Relaxed structures from a DFT study of the gas-phase reaction SiCl3(CH2CH2CH3) + Si(O)(OSiH3)3 → SiCl3(CH2CHCH3) + Si(OH)(OSiH3)3; second reactant: a molecular model of a non-bridging oxygen, surface modeled: silica

They can include metastable forms and fragments. Learned potentials proposed many of the starting structures.

A free molecule (3 C, 3 Cl, 6 H and 1 Si atoms, doublet), relaxed in ωB97X-D3(BJ):
13
pbc="F F F"
C 1.257 1.47 0.044
H 1.95 2.021 0.699
H 0.398 2.141 -0.153
H 1.755 1.307 -0.928
C 0.833 0.18 0.662
H 0.749 0.111 1.751
C 0.287 -0.947 -0.147
H 0.667 -0.938 -1.183
H 0.529 -1.931 0.293
Si -1.566 -0.875 -0.238
Cl -2.366 -0.951 1.631
Cl -2.305 -2.439 -1.313
Cl -2.186 0.851 -1.12

The products' complex (3 C, 3 Cl, 16 H, 4 O and 5 Si atoms, doublet), relaxed in ωB97X-D3(BJ):
31
pbc="F F F"
C 0.378 3.379 -0.465
H 0.804 2.863 -1.349
H -0.628 2.95 -0.312
H 0.268 4.44 -0.734
C 1.231 3.206 0.746
H 1.353 -1.801 -0.84
H 1.953 3.982 1.016
C 1.267 1.921 1.504
H 0.363 1.313 1.343
H 1.387 2.077 2.592
Si 2.72 0.905 0.977
Cl 4.459 1.901 1.319
Cl 2.638 0.484 -1.024
Cl 2.819 -0.886 1.952
O 0.471 -2.188 -0.852
Si -0.768 -1.293 -0.278
O -0.591 -0.925 1.29
Si -0.609 -1.704 2.738
H -2.002 -2.087 3.079
H -0.085 -0.766 3.759
H 0.236 -2.923 2.685
O -0.895 0.131 -1.044
Si -1.105 0.615 -2.6
H 0.214 0.858 -3.235
H -1.832 -0.433 -3.362
H -1.892 1.871 -2.598
O -2.092 -2.198 -0.501
Si -2.429 -3.609 -1.28
H -1.768 -4.745 -0.59
H -1.965 -3.543 -2.689
H -3.899 -3.793 -1.248

The reactants' complex (3 C, 3 Cl, 16 H, 4 O and 5 Si atoms, doublet), relaxed in ωB97X-D3(BJ):
31
pbc="F F F"
C 3.651 1.716 -0.493
H 4.653 1.44 -0.129
H 3.319 0.934 -1.195
H 3.744 2.659 -1.058
C 2.663 1.859 0.664
H 2.602 0.904 1.21
H 3.031 2.61 1.382
C 1.259 2.255 0.184
H 0.877 1.525 -0.548
H 1.272 3.238 -0.318
Si 0.019 2.356 1.537
Cl 0.556 3.747 2.924
Cl -0.15 0.573 2.53
Cl -1.83 2.86 0.843
O 0.996 -1.234 0.509
Si -0.51 -1.454 -0.17
O -1.565 -2.063 0.89
Si -2.826 -1.61 1.848
H -2.409 -1.66 3.268
H -3.932 -2.571 1.618
H -3.27 -0.24 1.49
O -1.054 -0.054 -0.766
Si -2.106 0.555 -1.875
H -1.558 1.838 -2.373
H -2.243 -0.406 -2.998
H -3.432 0.771 -1.248
O -0.235 -2.514 -1.358
Si -0.355 -4.15 -1.543
H 0.2 -4.84 -0.353
H 0.414 -4.522 -2.753
H -1.781 -4.523 -1.716
